Relaxed surfaces of ZnAl2S4 (P-3m1)

Miller indices refer to the conventional cell with roughly a = 3.7 Å, c = 23.6 Å. A slab's termination, or an adsorbate's site, needn't be the most stable one. Unless it was free, the lattice is the bulk crystal's, which may come from another functional.

A (0001) slab (4 Al, 8 S and 2 Zn atoms), relaxed in r2SCAN+rVV10:
14
Lattice="3.6567 0 0 -1.8283 3.1668 0 0 0 34.9552" pbc="T T F"
S 1.828 1.056 6.969
Al 0 2.111 7.935
S 0 2.111 10.104
Al 0 0 11.611
S 1.828 1.056 12.669
S 0 2.111 15.819
Zn 1.828 1.056 16.536
Zn 0 2.111 18.419
S 1.828 1.056 19.137
S 0 2.111 22.286
Al 0 0 23.344
S 1.828 1.056 24.852
Al 1.828 1.056 27.02
S 0 2.111 27.986
